Relaxed surfaces of Pd3Ag3Al4Zn2 (P-3m1)

Miller indices refer to the conventional cell with roughly a = 4.4 Å, c = 10.7 Å. A slab's termination, or an adsorbate's site, needn't be the most stable one. Unless it was free, the lattice is the bulk crystal's, which may come from another functional.

A (11-20) slab (12 Ag, 16 Al, 12 Pd and 8 Zn atoms), relaxed in RPBE:
48
Lattice="7.7244 0 0 0 10.9743 0 0 0 21.0895" pbc="T T F"
Ag 1.259 1.84 6.761
Ag 3.862 5.487 6.752
Ag 6.465 9.135 6.761
Zn 3.823 2.768 7.103
Zn 3.901 8.206 7.103
Al 1.323 4.541 7.226
Al 6.401 6.433 7.226
Al 6.486 0.874 7.265
Pd 6.445 3.714 7.328
Pd 1.279 7.261 7.328
Al 1.239 10.1 7.265
Pd 3.862 0 7.42
Al 5.032 4.629 9.237
Al 2.693 6.345 9.237
Al 2.442 1.034 9.267
Zn 0.112 2.654 9.266
Zn 7.612 8.32 9.266
Al 5.282 9.94 9.267
Ag 5.139 1.858 9.42
Ag 0 5.487 9.439
Ag 2.585 9.116 9.42
Pd 2.55 3.732 9.71
Pd 5.175 7.242 9.71
Pd 0 0 9.767
Pd 3.862 0 11.323
Pd 6.412 3.732 11.379
Pd 1.312 7.242 11.379
Ag 1.277 1.858 11.67
Ag 3.862 5.487 11.65
Ag 6.447 9.116 11.67
Al 6.304 1.034 11.823
Zn 3.974 2.654 11.824
Zn 3.75 8.32 11.824
Al 1.42 9.94 11.823
Al 1.169 4.629 11.853
Al 6.555 6.345 11.853
Pd 0 0 13.669
Al 2.624 0.874 13.824
Pd 2.583 3.714 13.762
Pd 5.142 7.261 13.762
Al 5.101 10.1 13.824
Al 5.185 4.541 13.864
Al 2.539 6.433 13.864
Zn 7.685 2.768 13.987
Zn 0.039 8.206 13.987
Ag 5.121 1.84 14.329
Ag 0 5.487 14.337
Ag 2.603 9.135 14.329

A (11-20) slab with H added as an adsorbate (12 Ag, 16 Al, 1 H, 12 Pd and 8 Zn atoms), relaxed in RPBE with the first 24 atoms held:
49
Lattice="7.7244 0 0 0 10.9743 0 0 0 21.0895" pbc="T T F"
Ag 1.259 1.84 5.511
Ag 3.862 5.487 5.502
Ag 6.465 9.135 5.511
Zn 3.823 2.768 5.853
Zn 3.901 8.206 5.853
Al 6.486 0.874 6.015
Al 1.323 4.541 5.976
Al 6.401 6.433 5.976
Al 1.239 10.1 6.015
Pd 6.445 3.714 6.078
Pd 1.279 7.261 6.078
Pd 3.862 0 6.17
Al 2.442 1.034 8.017
Zn 0.112 2.654 8.016
Al 5.032 4.629 7.987
Al 2.693 6.345 7.987
Zn 7.612 8.32 8.016
Al 5.282 9.94 8.017
Ag 5.139 1.858 8.17
Ag 0 5.487 8.189
Ag 2.585 9.116 8.17
Pd 0 0 8.517
Pd 2.55 3.732 8.46
Pd 5.175 7.242 8.46
Pd 1.328 7.245 10.104
Pd 3.87 10.963 10.07
Pd 6.374 3.767 10.195
Ag 1.266 1.866 10.419
Ag 3.852 5.494 10.424
Ag 6.437 9.104 10.433
Al 6.297 1.02 10.568
Zn 3.949 2.627 10.562
Al 1.154 4.641 10.606
Al 6.552 6.357 10.554
Zn 3.759 8.316 10.619
Al 1.437 9.941 10.578
Pd 7.722 0.001 12.406
Pd 2.559 3.695 12.492
Al 2.613 0.863 12.576
Al 5.143 4.445 12.584
Al 2.492 6.46 12.594
Pd 5.19 7.225 12.555
Al 5.117 10.098 12.582
Zn 7.66 2.761 12.725
Zn 0.14 8.211 12.652
Ag 5.112 1.802 13.105
Ag 2.656 9.144 13.137
Ag 0.045 5.49 13.154
H 5.717 5.852 13.642

A (11-20) slab with H added as an adsorbate (12 Ag, 16 Al, 1 H, 12 Pd and 8 Zn atoms), relaxed in RPBE with the first 24 atoms held:
49
Lattice="7.7244 0 0 0 10.9743 0 0 0 21.0895" pbc="T T F"
Ag 1.259 1.84 5.511
Ag 3.862 5.487 5.502
Ag 6.465 9.135 5.511
Zn 3.823 2.768 5.853
Zn 3.901 8.206 5.853
Al 6.486 0.874 6.015
Al 1.323 4.541 5.976
Al 6.401 6.433 5.976
Al 1.239 10.1 6.015
Pd 6.445 3.714 6.078
Pd 1.279 7.261 6.078
Pd 3.862 0 6.17
Al 2.442 1.034 8.017
Zn 0.112 2.654 8.016
Al 5.032 4.629 7.987
Al 2.693 6.345 7.987
Zn 7.612 8.32 8.016
Al 5.282 9.94 8.017
Ag 5.139 1.858 8.17
Ag 0 5.487 8.189
Ag 2.585 9.116 8.17
Pd 0 0 8.517
Pd 2.55 3.732 8.46
Pd 5.175 7.242 8.46
Pd 3.857 0.011 10.044
Pd 6.389 3.721 10.137
Pd 1.317 7.214 10.231
Ag 1.277 1.834 10.427
Ag 3.869 5.482 10.385
Ag 6.393 9.141 10.373
Al 6.285 1.031 10.58
Zn 3.956 2.645 10.582
Al 1.162 4.593 10.59
Al 6.55 6.326 10.554
Zn 3.723 8.325 10.629
Al 1.429 9.92 10.585
Pd 7.708 10.948 12.407
Pd 2.543 3.685 12.518
Pd 5.196 7.205 12.472
Al 5.046 10.114 12.542
Al 2.612 0.828 12.579
Al 5.132 4.519 12.637
Al 2.586 6.339 12.596
Zn 7.669 8.232 12.614
Zn 7.673 2.707 12.762
Ag 7.667 5.419 12.981
Ag 5.095 1.833 13.08
Ag 2.565 9.151 13.169
H 2.091 7.392 13.88

A (11-20) slab with CO added as an adsorbate (12 Ag, 16 Al, 1 C, 1 O, 12 Pd and 8 Zn atoms), relaxed in RPBE with the first 24 atoms held:
50
Lattice="7.7244 0 0 0 10.9743 0 0 0 21.0895" pbc="T T F"
Ag 1.259 1.84 5.511
Ag 3.862 5.487 5.502
Ag 6.465 9.135 5.511
Zn 3.823 2.768 5.853
Zn 3.901 8.206 5.853
Al 6.486 0.874 6.015
Al 1.323 4.541 5.976
Al 6.401 6.433 5.976
Al 1.239 10.1 6.015
Pd 6.445 3.714 6.078
Pd 1.279 7.261 6.078
Pd 3.862 0 6.17
Al 2.442 1.034 8.017
Zn 0.112 2.654 8.016
Al 5.032 4.629 7.987
Al 2.693 6.345 7.987
Zn 7.612 8.32 8.016
Al 5.282 9.94 8.017
Ag 5.139 1.858 8.17
Ag 0 5.487 8.189
Ag 2.585 9.116 8.17
Pd 0 0 8.517
Pd 2.55 3.732 8.46
Pd 5.175 7.242 8.46
Pd 3.857 0.023 10.053
Pd 6.406 3.723 10.083
Pd 1.323 7.228 10.105
Ag 6.458 9.109 10.423
Ag 1.291 1.89 10.459
Ag 3.851 5.45 10.459
Al 6.302 1.024 10.57
Al 1.179 4.623 10.638
Al 6.555 6.342 10.589
Zn 3.753 8.343 10.572
Al 1.426 9.918 10.559
Zn 3.958 2.671 10.653
Pd 0.043 0.003 12.395
Al 2.686 0.773 12.496
Al 2.468 6.554 12.521
Pd 5.124 7.253 12.492
Al 5.296 4.486 12.555
Al 5.134 10.042 12.598
Zn 7.608 2.825 12.656
Pd 2.614 3.798 12.78
Zn 0.027 8.269 12.811
Ag 5.162 1.745 13.088
Ag 7.697 5.574 13.103
Ag 2.622 9.139 13.167
C 2.611 3.729 14.756
O 2.601 3.718 15.909

A (11-20) slab with CO added as an adsorbate (12 Ag, 16 Al, 1 C, 1 O, 12 Pd and 8 Zn atoms), relaxed in RPBE with the first 24 atoms held:
50
Lattice="7.7244 0 0 0 10.9743 0 0 0 21.0895" pbc="T T F"
Ag 1.259 1.84 5.511
Ag 3.862 5.487 5.502
Ag 6.465 9.135 5.511
Zn 3.823 2.768 5.853
Zn 3.901 8.206 5.853
Al 6.486 0.874 6.015
Al 1.323 4.541 5.976
Al 6.401 6.433 5.976
Al 1.239 10.1 6.015
Pd 6.445 3.714 6.078
Pd 1.279 7.261 6.078
Pd 3.862 0 6.17
Al 2.442 1.034 8.017
Zn 0.112 2.654 8.016
Al 5.032 4.629 7.987
Al 2.693 6.345 7.987
Zn 7.612 8.32 8.016
Al 5.282 9.94 8.017
Ag 5.139 1.858 8.17
Ag 0 5.487 8.189
Ag 2.585 9.116 8.17
Pd 0 0 8.517
Pd 2.55 3.732 8.46
Pd 5.175 7.242 8.46
Pd 3.854 0.03 10.073
Pd 6.411 3.716 10.091
Pd 1.341 7.199 10.215
Ag 1.288 1.859 10.421
Ag 6.468 9.109 10.411
Ag 3.83 5.491 10.452
Al 6.533 6.336 10.539
Zn 3.773 8.364 10.546
Al 6.305 1.028 10.578
Zn 3.972 2.667 10.58
Al 1.189 4.596 10.626
Al 1.425 9.963 10.563
Pd 0.011 0.001 12.418
Al 5.282 4.463 12.508
Pd 5.172 7.293 12.456
Al 2.614 0.877 12.592
Pd 2.574 3.629 12.629
Al 5.123 10.086 12.579
Zn 7.651 2.765 12.721
Al 2.61 6.515 12.659
Zn 0.021 8.265 12.761
Ag 7.673 5.549 12.991
Ag 5.119 1.794 13.101
Ag 2.607 9.186 13.089
C 2.733 5.12 14.231
O 2.788 4.888 15.383

A (01-14) slab (12 Ag, 16 Al, 12 Pd and 8 Zn atoms), relaxed in RPBE:
48
Lattice="4.4597 0 0 0 18.9499 0 0 0 21.2821" pbc="T T F"
Ag 2.23 6.293 6.795
Ag 2.23 12.717 6.817
Ag 2.23 18.91 6.895
Zn 0 1.542 7.158
Zn 0 11.122 7.174
Al 0 4.791 7.334
Al 0 7.818 7.308
Al 0 14.185 7.326
Pd 2.23 3.175 7.443
Pd 2.23 9.364 7.432
Al 0 17.42 7.355
Pd 2.23 15.878 7.469
Al 2.23 1.437 9.332
Zn 2.23 4.922 9.343
Al 2.23 11.215 9.253
Zn 2.23 14.011 9.337
Al 2.23 7.773 9.367
Al 2.23 17.478 9.445
Ag 0 3.121 9.5
Ag 0 9.521 9.488
Ag 0 15.75 9.553
Pd 0 6.408 9.759
Pd 0 18.93 9.847
Pd 0 12.547 9.9
Pd 2.23 3.168 11.435
Pd 2.23 9.551 11.383
Pd 2.23 15.69 11.523
Ag 2.23 6.348 11.729
Ag 2.23 0.027 11.782
Al 0 4.621 11.838
Ag 2.23 12.578 11.794
Al 0 1.712 11.95
Zn 0 8.088 11.945
Al 0 14.325 11.915
Zn 0 17.177 11.939
Al 0 10.883 12.03
Pd 0 6.221 13.813
Pd 0 12.734 13.85
Pd 0 18.923 13.839
Al 2.23 4.679 13.927
Al 2.23 17.307 13.948
Al 2.23 7.913 13.956
Al 2.23 14.281 13.974
Zn 2.23 1.607 14.124
Zn 2.23 10.977 14.108
Ag 0 3.189 14.387
Ag 0 9.381 14.465
Ag 0 15.805 14.488

A (01-14) slab with H added as an adsorbate (24 Ag, 32 Al, 1 H, 24 Pd and 16 Zn atoms), relaxed in RPBE with the first 48 atoms held:
97
Lattice="8.9193 0 0 0 18.9499 0 0 0 21.2821" pbc="T T F"
Ag 2.23 6.293 5.545
Ag 6.689 6.293 5.545
Ag 2.23 12.717 5.567
Ag 6.689 12.717 5.567
Ag 2.23 18.91 5.645
Ag 6.689 18.91 5.645
Zn 0 1.542 5.908
Zn 4.46 1.542 5.908
Zn 0 11.122 5.924
Zn 4.46 11.122 5.924
Al 0 4.791 6.084
Al 4.46 4.791 6.084
Al 0 7.818 6.058
Al 4.46 7.818 6.058
Al 0 14.185 6.076
Al 4.46 14.185 6.076
Al 0 17.42 6.105
Al 4.46 17.42 6.105
Pd 2.23 3.175 6.193
Pd 6.689 3.175 6.193
Pd 2.23 9.364 6.182
Pd 6.689 9.364 6.182
Pd 2.23 15.878 6.219
Pd 6.689 15.878 6.219
Al 2.23 11.215 8.003
Al 6.689 11.215 8.003
Al 2.23 1.437 8.082
Al 6.689 1.437 8.082
Zn 2.23 4.922 8.093
Zn 6.689 4.922 8.093
Al 2.23 7.773 8.117
Al 6.689 7.773 8.117
Zn 2.23 14.011 8.087
Zn 6.689 14.011 8.087
Ag 0 9.521 8.238
Ag 4.46 9.521 8.238
Al 2.23 17.478 8.195
Al 6.689 17.478 8.195
Ag 0 3.121 8.25
Ag 4.46 3.121 8.25
Ag 0 15.75 8.303
Ag 4.46 15.75 8.303
Pd 0 6.408 8.509
Pd 4.46 6.408 8.509
Pd 0 12.547 8.65
Pd 4.46 12.547 8.65
Pd 0 18.93 8.597
Pd 4.46 18.93 8.597
Pd 2.23 9.54 10.14
Pd 6.695 9.548 10.137
Pd 2.225 3.148 10.249
Pd 6.672 3.179 10.203
Pd 2.226 15.702 10.273
Pd 6.703 15.678 10.273
Ag 2.232 0.031 10.53
Ag 6.7 0.019 10.544
Ag 2.23 6.35 10.474
Ag 6.694 6.333 10.481
Ag 2.231 12.574 10.535
Ag 6.693 12.572 10.534
Al 8.909 1.718 10.603
Al 0 4.614 10.59
Al 4.455 4.641 10.581
Al 4.453 1.719 10.703
Zn 4.468 8.087 10.679
Zn 8.918 8.081 10.7
Al 0.009 14.34 10.665
Al 4.459 14.331 10.658
Zn 0 17.192 10.733
Zn 4.472 17.157 10.665
Al 0.004 10.869 10.769
Al 4.461 10.874 10.77
Pd 8.913 0.098 12.604
Pd 0.002 6.209 12.566
Pd 4.466 6.246 12.559
Pd 0.004 12.724 12.581
Pd 4.464 12.733 12.584
Pd 4.478 18.89 12.554
Al 2.234 4.731 12.683
Al 6.69 4.706 12.696
Al 2.231 7.925 12.692
Al 6.693 7.928 12.69
Al 2.234 14.263 12.71
Al 6.701 14.268 12.701
Al 2.251 17.282 12.657
Al 6.697 17.293 12.677
Zn 2.338 1.616 12.837
Zn 6.617 1.682 12.76
Zn 2.232 10.972 12.837
Zn 6.69 10.976 12.84
Ag 8.912 3.204 13.177
Ag 4.446 3.267 13.173
Ag 0 9.391 13.217
Ag 4.461 9.386 13.21
Ag 0.012 15.804 13.264
Ag 4.47 15.788 13.252
H 0.698 1.32 13.714

A (01-14) slab with H added as an adsorbate (24 Ag, 32 Al, 1 H, 24 Pd and 16 Zn atoms), relaxed in RPBE with the first 48 atoms held:
97
Lattice="8.9193 0 0 0 18.9499 0 0 0 21.2821" pbc="T T F"
Ag 2.23 6.293 5.545
Ag 6.689 6.293 5.545
Ag 2.23 12.717 5.567
Ag 6.689 12.717 5.567
Ag 2.23 18.91 5.645
Ag 6.689 18.91 5.645
Zn 0 1.542 5.908
Zn 4.46 1.542 5.908
Zn 0 11.122 5.924
Zn 4.46 11.122 5.924
Al 0 4.791 6.084
Al 4.46 4.791 6.084
Al 0 7.818 6.058
Al 4.46 7.818 6.058
Al 0 14.185 6.076
Al 4.46 14.185 6.076
Al 0 17.42 6.105
Al 4.46 17.42 6.105
Pd 2.23 3.175 6.193
Pd 6.689 3.175 6.193
Pd 2.23 9.364 6.182
Pd 6.689 9.364 6.182
Pd 2.23 15.878 6.219
Pd 6.689 15.878 6.219
Al 2.23 11.215 8.003
Al 6.689 11.215 8.003
Al 2.23 1.437 8.082
Al 6.689 1.437 8.082
Zn 2.23 4.922 8.093
Zn 6.689 4.922 8.093
Al 2.23 7.773 8.117
Al 6.689 7.773 8.117
Zn 2.23 14.011 8.087
Zn 6.689 14.011 8.087
Ag 0 9.521 8.238
Ag 4.46 9.521 8.238
Al 2.23 17.478 8.195
Al 6.689 17.478 8.195
Ag 0 3.121 8.25
Ag 4.46 3.121 8.25
Ag 0 15.75 8.303
Ag 4.46 15.75 8.303
Pd 0 6.408 8.509
Pd 4.46 6.408 8.509
Pd 0 12.547 8.65
Pd 4.46 12.547 8.65
Pd 0 18.93 8.597
Pd 4.46 18.93 8.597
Pd 2.232 9.535 10.139
Pd 6.688 9.558 10.136
Pd 2.235 3.183 10.23
Pd 6.686 3.167 10.176
Pd 2.233 15.709 10.282
Pd 6.69 15.677 10.275
Ag 6.695 0.036 10.523
Ag 2.23 6.391 10.461
Ag 6.692 6.352 10.469
Ag 2.231 12.57 10.536
Ag 6.691 12.576 10.536
Ag 2.229 18.948 10.513
Al 4.475 4.612 10.587
Al 8.914 4.608 10.598
Al 0.002 1.726 10.71
Al 4.463 1.712 10.691
Zn 4.477 8.095 10.703
Zn 8.905 8.104 10.69
Al 0.01 14.325 10.657
Al 4.454 14.327 10.657
Zn 4.478 17.165 10.687
Zn 8.906 17.158 10.679
Al 0.006 10.881 10.77
Al 4.457 10.878 10.772
Pd 0.035 6.239 12.544
Al 2.244 4.71 12.586
Pd 4.441 6.205 12.556
Pd 0.005 12.731 12.589
Pd 4.46 12.732 12.587
Pd 0.024 18.899 12.572
Pd 4.464 18.921 12.579
Al 6.722 4.786 12.702
Al 6.695 7.941 12.685
Al 2.237 7.98 12.676
Al 2.236 14.261 12.713
Al 6.694 14.259 12.716
Al 2.24 17.276 12.676
Al 6.697 17.285 12.664
Zn 2.248 1.555 12.761
Zn 6.733 1.471 12.937
Zn 2.236 10.985 12.853
Zn 6.693 11.007 12.863
Ag 4.621 3.167 13.072
Ag 8.838 3.197 13.17
Ag 4.478 9.409 13.225
Ag 8.912 9.41 13.219
Ag 0.003 15.788 13.251
Ag 4.47 15.789 13.254
H 1.97 3.265 13.678

A (01-14) slab with CO added as an adsorbate (24 Ag, 32 Al, 1 C, 1 O, 24 Pd and 16 Zn atoms), relaxed in RPBE with the first 48 atoms held:
98
Lattice="8.9193 0 0 0 18.9499 0 0 0 21.2821" pbc="T T F"
Ag 2.23 6.293 5.545
Ag 6.689 6.293 5.545
Ag 2.23 12.717 5.567
Ag 6.689 12.717 5.567
Ag 2.23 18.91 5.645
Ag 6.689 18.91 5.645
Zn 0 1.542 5.908
Zn 4.46 1.542 5.908
Zn 0 11.122 5.924
Zn 4.46 11.122 5.924
Al 0 4.791 6.084
Al 4.46 4.791 6.084
Al 0 7.818 6.058
Al 4.46 7.818 6.058
Al 0 14.185 6.076
Al 4.46 14.185 6.076
Al 0 17.42 6.105
Al 4.46 17.42 6.105
Pd 2.23 3.175 6.193
Pd 6.689 3.175 6.193
Pd 2.23 9.364 6.182
Pd 6.689 9.364 6.182
Pd 2.23 15.878 6.219
Pd 6.689 15.878 6.219
Al 2.23 11.215 8.003
Al 6.689 11.215 8.003
Al 2.23 1.437 8.082
Al 6.689 1.437 8.082
Zn 2.23 4.922 8.093
Zn 6.689 4.922 8.093
Al 2.23 7.773 8.117
Al 6.689 7.773 8.117
Zn 2.23 14.011 8.087
Zn 6.689 14.011 8.087
Ag 0 9.521 8.238
Ag 4.46 9.521 8.238
Al 2.23 17.478 8.195
Al 6.689 17.478 8.195
Ag 0 3.121 8.25
Ag 4.46 3.121 8.25
Ag 0 15.75 8.303
Ag 4.46 15.75 8.303
Pd 0 6.408 8.509
Pd 4.46 6.408 8.509
Pd 0 12.547 8.65
Pd 4.46 12.547 8.65
Pd 0 18.93 8.597
Pd 4.46 18.93 8.597
Pd 2.228 9.556 10.118
Pd 6.692 9.556 10.118
Pd 2.232 3.179 10.191
Pd 6.688 3.179 10.191
Pd 2.227 15.695 10.252
Pd 6.692 15.696 10.252
Ag 2.232 0.042 10.526
Ag 6.687 0.042 10.526
Ag 2.236 6.357 10.483
Ag 6.684 6.357 10.483
Al 0 4.615 10.569
Al 4.46 4.618 10.58
Ag 2.192 12.572 10.604
Ag 6.728 12.572 10.604
Al 4.46 14.336 10.627
Al 0 1.724 10.685
Al 4.46 1.728 10.691
Zn 0 8.066 10.676
Zn 4.46 8.084 10.702
Al 0 14.318 10.689
Zn 0 17.183 10.677
Zn 4.46 17.173 10.695
Al 0 10.883 10.79
Al 4.46 10.877 10.765
Pd 0.001 6.174 12.559
Pd 4.46 6.195 12.57
Pd 4.46 12.767 12.554
Pd 0.001 18.946 12.572
Pd 4.462 18.944 12.576
Al 2.232 4.655 12.668
Al 6.689 4.655 12.668
Zn 2.295 10.783 12.706
Zn 6.625 10.782 12.706
Al 2.267 14.379 12.656
Al 6.656 14.378 12.656
Al 2.243 17.361 12.694
Al 6.68 17.361 12.694
Al 2.241 7.811 12.769
Al 6.679 7.811 12.769
Pd 0.004 12.839 12.832
Zn 2.233 1.598 12.884
Zn 6.69 1.598 12.883
Ag 0.001 3.171 13.135
Ag 4.461 3.177 13.146
Ag 0.001 9.243 13.183
Ag 0.002 15.894 13.223
Ag 4.46 9.248 13.307
Ag 4.461 15.862 13.297
C 0.002 12.439 14.783
O 0.002 12.368 15.934

A (01-14) slab with CO added as an adsorbate (24 Ag, 32 Al, 1 C, 1 O, 24 Pd and 16 Zn atoms), relaxed in RPBE with the first 48 atoms held:
98
Lattice="8.9193 0 0 0 18.9499 0 0 0 21.2821" pbc="T T F"
Ag 2.23 6.293 5.545
Ag 6.689 6.293 5.545
Ag 2.23 12.717 5.567
Ag 6.689 12.717 5.567
Ag 2.23 18.91 5.645
Ag 6.689 18.91 5.645
Zn 0 1.542 5.908
Zn 4.46 1.542 5.908
Zn 0 11.122 5.924
Zn 4.46 11.122 5.924
Al 0 4.791 6.084
Al 4.46 4.791 6.084
Al 0 7.818 6.058
Al 4.46 7.818 6.058
Al 0 14.185 6.076
Al 4.46 14.185 6.076
Al 0 17.42 6.105
Al 4.46 17.42 6.105
Pd 2.23 3.175 6.193
Pd 6.689 3.175 6.193
Pd 2.23 9.364 6.182
Pd 6.689 9.364 6.182
Pd 2.23 15.878 6.219
Pd 6.689 15.878 6.219
Al 2.23 11.215 8.003
Al 6.689 11.215 8.003
Al 2.23 1.437 8.082
Al 6.689 1.437 8.082
Zn 2.23 4.922 8.093
Zn 6.689 4.922 8.093
Al 2.23 7.773 8.117
Al 6.689 7.773 8.117
Zn 2.23 14.011 8.087
Zn 6.689 14.011 8.087
Ag 0 9.521 8.238
Ag 4.46 9.521 8.238
Al 2.23 17.478 8.195
Al 6.689 17.478 8.195
Ag 0 3.121 8.25
Ag 4.46 3.121 8.25
Ag 0 15.75 8.303
Ag 4.46 15.75 8.303
Pd 0 6.408 8.509
Pd 4.46 6.408 8.509
Pd 0 12.547 8.65
Pd 4.46 12.547 8.65
Pd 0 18.93 8.597
Pd 4.46 18.93 8.597
Pd 6.689 9.54 10.138
Pd 2.23 9.555 10.137
Pd 2.23 3.166 10.196
Pd 6.689 3.197 10.19
Pd 2.23 15.641 10.245
Pd 6.689 15.692 10.3
Ag 6.689 0.051 10.516
Ag 2.23 6.338 10.48
Ag 6.689 6.352 10.481
Ag 2.23 12.575 10.54
Ag 6.689 12.57 10.536
Al 0.002 4.632 10.588
Al 4.458 4.632 10.588
Al 4.47 14.307 10.644
Al 8.909 14.307 10.644
Ag 2.23 18.933 10.573
Al 0.002 1.733 10.68
Al 4.457 1.733 10.68
Zn 0.006 8.095 10.692
Zn 4.454 8.095 10.692
Zn 0.013 17.174 10.666
Zn 4.447 17.174 10.666
Al 4.464 10.879 10.77
Al 8.915 10.879 10.77
Pd 4.507 18.938 12.546
Pd 8.872 18.938 12.546
Pd 0.002 6.238 12.56
Pd 4.457 6.238 12.56
Pd 4.461 12.731 12.595
Pd 8.918 12.731 12.595
Al 2.23 4.71 12.698
Al 6.689 4.714 12.693
Al 2.23 7.925 12.698
Al 6.689 7.931 12.699
Al 2.23 14.264 12.707
Al 6.689 14.256 12.72
Al 6.689 17.304 12.652
Zn 2.23 1.681 12.786
Zn 6.689 1.659 12.828
Zn 2.23 10.973 12.842
Zn 6.689 10.973 12.841
Al 2.23 17.494 12.945
Ag 4.464 3.219 13.136
Ag 8.915 3.219 13.136
Ag 0 9.389 13.217
Ag 4.459 9.389 13.217
Ag 0.022 15.807 13.16
Ag 4.438 15.807 13.16
C 2.23 17.95 14.952
O 2.23 18.138 16.09

A (01-14) slab with CO added as an adsorbate (24 Ag, 32 Al, 1 C, 1 O, 24 Pd and 16 Zn atoms), relaxed in RPBE with the first 48 atoms held:
98
Lattice="8.9193 0 0 0 18.9499 0 0 0 21.2821" pbc="T T F"
Ag 2.23 6.293 5.545
Ag 6.689 6.293 5.545
Ag 2.23 12.717 5.567
Ag 6.689 12.717 5.567
Ag 2.23 18.91 5.645
Ag 6.689 18.91 5.645
Zn 0 1.542 5.908
Zn 4.46 1.542 5.908
Zn 0 11.122 5.924
Zn 4.46 11.122 5.924
Al 0 4.791 6.084
Al 4.46 4.791 6.084
Al 0 7.818 6.058
Al 4.46 7.818 6.058
Al 0 14.185 6.076
Al 4.46 14.185 6.076
Al 0 17.42 6.105
Al 4.46 17.42 6.105
Pd 2.23 3.175 6.193
Pd 6.689 3.175 6.193
Pd 2.23 9.364 6.182
Pd 6.689 9.364 6.182
Pd 2.23 15.878 6.219
Pd 6.689 15.878 6.219
Al 2.23 11.215 8.003
Al 6.689 11.215 8.003
Al 2.23 1.437 8.082
Al 6.689 1.437 8.082
Zn 2.23 4.922 8.093
Zn 6.689 4.922 8.093
Al 2.23 7.773 8.117
Al 6.689 7.773 8.117
Zn 2.23 14.011 8.087
Zn 6.689 14.011 8.087
Ag 0 9.521 8.238
Ag 4.46 9.521 8.238
Al 2.23 17.478 8.195
Al 6.689 17.478 8.195
Ag 0 3.121 8.25
Ag 4.46 3.121 8.25
Ag 0 15.75 8.303
Ag 4.46 15.75 8.303
Pd 0 6.408 8.509
Pd 4.46 6.408 8.509
Pd 0 12.547 8.65
Pd 4.46 12.547 8.65
Pd 0 18.93 8.597
Pd 4.46 18.93 8.597
Pd 2.23 9.539 10.134
Pd 6.688 9.545 10.135
Pd 2.228 3.179 10.171
Pd 6.698 3.179 10.205
Pd 2.218 15.72 10.339
Pd 6.693 15.665 10.27
Ag 6.702 0.069 10.528
Ag 2.233 6.334 10.482
Ag 6.691 6.344 10.476
Ag 2.23 12.58 10.532
Ag 6.679 12.565 10.532
Al 0.002 4.631 10.593
Al 4.466 4.632 10.594
Al 4.451 14.314 10.646
Al 8.912 14.296 10.629
Ag 2.222 18.927 10.562
Al 0.02 1.714 10.701
Al 4.458 1.736 10.681
Zn 4.462 8.091 10.689
Zn 8.918 8.091 10.688
Zn 4.492 17.171 10.662
Zn 8.906 17.195 10.701
Al 0 10.866 10.755
Al 4.455 10.868 10.763
Pd 4.497 18.939 12.527
Pd 0.007 6.248 12.563
Pd 4.455 6.25 12.565
Pd 4.446 12.714 12.587
Pd 8.914 12.691 12.578
Al 6.66 17.267 12.627
Zn 2.296 1.782 12.672
Al 2.234 4.728 12.714
Al 6.7 4.751 12.708
Al 2.228 7.944 12.683
Al 6.687 7.93 12.696
Al 2.227 14.216 12.727
Al 6.664 14.21 12.716
Pd 8.854 18.913 12.685
Zn 2.224 10.965 12.84
Zn 6.682 10.973 12.849
Al 2.317 17.341 12.753
Zn 6.672 1.645 12.866
Ag 8.907 3.219 13.123
Ag 8.88 15.698 13.129
Ag 4.501 3.267 13.174
Ag 4.459 9.392 13.219
Ag 8.909 9.393 13.217
Ag 4.462 15.748 13.258
C 1.279 18.301 14.321
O 1.112 18.522 15.463
